Relaxed crystal structures

LiRhSn (P63/mmc), relaxed in r2SCAN:
{"group": "P6_3/mmc", "cell": {"a": 4.569, "c": 5.434}, "sites": [["Li", "2a", 0, 0, 0], ["Rh", "2c", "1/3", "2/3", 0.25], ["Sn", "2d", "1/3", "2/3", 0.75]]}

LiFeAs (P4/nmm), relaxed in PBEsol:
{"group": "P4/nmm", "origin": 2, "cell": {"a": 3.714, "c": 6.127}, "sites": [["Fe", "2a", 0.75, 0.25, 0], ["Li", "2c", 0.25, 0.25, 0.664], ["As", "2c", 0.25, 0.25, 0.2294]]}

Li2LaFe4As4 (I4/mmm), relaxed in r2SCAN:
{"group": "I4/mmm", "cell": {"a": 3.898, "c": 24.908}, "sites": [["La", "2a", 0, 0, 0], ["Fe", "8g", 0, 0.5, 0.1239], ["As", "4e", 0, 0, 0.4339], ["As", "4e", 0, 0, 0.1832], ["Li", "4e", 0, 0, 0.2899]]}

Li4Fe3CoAs4 (P-42m), relaxed in r2SCAN:
{"group": "P-42m", "cell": {"a": 5.409, "c": 6.307}, "sites": [["Co", "1a", 0, 0, 0], ["Fe", "1d", 0.5, 0.5, 0], ["Fe", "2e", 0.5, 0, 0], ["As", "4n", 0.248, 0.248, 0.2361], ["Li", "4n", 0.247, 0.247, 0.659]]}

Li3MgFe4As4 (Pmm2), relaxed in r2SCAN:
{"group": "Pmm2", "cell": {"a": 5.369, "b": 5.378, "c": 6.57}, "sites": [["Li", "1a", 0, 0, 0], ["Li", "1b", 0, 0.5, 0.3101], ["Li", "1c", 0.5, 0, 0.3039], ["Mg", "1d", 0.5, 0.5, 0.9916], ["Fe", "4i", 0.2415, 0.2672, 0.647], ["As", "1a", 0, 0, 0.415], ["As", "1b", 0, 0.5, 0.9174], ["As", "1c", 0.5, 0, 0.8751], ["As", "1d", 0.5, 0.5, 0.391]]}

Li4Fe4GeAs3 (P4mm), relaxed in r2SCAN:
{"group": "P4mm", "cell": {"a": 5.305, "c": 6.57}, "sites": [["Fe", "4d", 0.2366, 0.2366, 0], ["Ge", "1a", 0, 0, 0.2617], ["As", "1b", 0.5, 0.5, 0.2301], ["As", "2c", 0.5, 0, 0.7611], ["Li", "1a", 0, 0, 0.66], ["Li", "1b", 0.5, 0.5, 0.6515], ["Li", "2c", 0.5, 0, 0.3552]]}

Li8Fe7CoAs8 (P-4m2), relaxed in r2SCAN:
{"group": "P-4m2", "cell": {"a": 7.686, "c": 6.332}, "sites": [["Co", "1a", 0, 0, 0], ["Fe", "1b", 0.5, 0.5, 0], ["Fe", "2g", 0, 0.5, -0.0023], ["Fe", "4h", 0.2492, 0.2492, 0], ["As", "4j", 0.2482, 0, 0.2377], ["As", "4k", 0.2491, 0.5, 0.2373], ["Li", "4j", 0.247, 0, 0.6592], ["Li", "4k", 0.2502, 0.5, 0.6572]]}

Li6Fe5CoAs6 (C222), relaxed in r2SCAN:
{"group": "C222", "cell": {"a": 5.324, "b": 16.548, "c": 6.334}, "sites": [["Co", "2a", 0, 0, 0], ["Fe", "2b", 0, 0.5, 0], ["Fe", "4g", 0, 0.1659, 0], ["Fe", "4g", 0, 0.3331, 0], ["As", "8l", 0.2493, 0.0825, 0.2367], ["As", "4k", 0.25, 0.25, 0.7612], ["Li", "8l", 0.2483, 0.0823, 0.6588], ["Li", "4k", 0.25, 0.25, 0.3424]]}

Li5Fe4CoAs5 (P4/n), relaxed in r2SCAN:
{"group": "P4/n", "origin": 1, "cell": {"a": 8.581, "c": 6.327}, "sites": [["Co", "2a", 0, 0, 0], ["Fe", "8g", 0.2997, 0.9016, 0.0025], ["As", "8g", 0.1984, 0.1014, 0.2376], ["As", "2c", 0, 0.5, 0.2366], ["Li", "8g", 0.1976, 0.0997, 0.6592], ["Li", "2c", 0, 0.5, 0.6548]]}

Li4Fe3CoAs4 (Pban), relaxed in r2SCAN:
{"group": "Pban", "origin": 1, "cell": {"a": 10.625, "b": 5.511, "c": 6.333}, "sites": [["Co", "2a", 0, 0, 0], ["Fe", "2b", 0.5, 0, 0], ["Fe", "4g", 0.2504, 0, 0], ["As", "8m", 0.1247, 0.2479, 0.2377], ["Li", "8m", 0.1235, 0.2472, 0.6587]]}

Li4Fe3CoAs4 (P-42m), relaxed in r2SCAN:
{"group": "P-42m", "cell": {"a": 5.73, "c": 5.979}, "sites": [["Co", "1a", 0, 0, 0], ["Fe", "1d", 0.5, 0.5, 0], ["Fe", "2e", 0.5, 0, 0], ["As", "4n", 0.2481, 0.2481, 0.228], ["Li", "1c", 0, 0, 0.5], ["Li", "1b", 0.5, 0.5, 0.5], ["Li", "2f", 0.5, 0, 0.5]]}
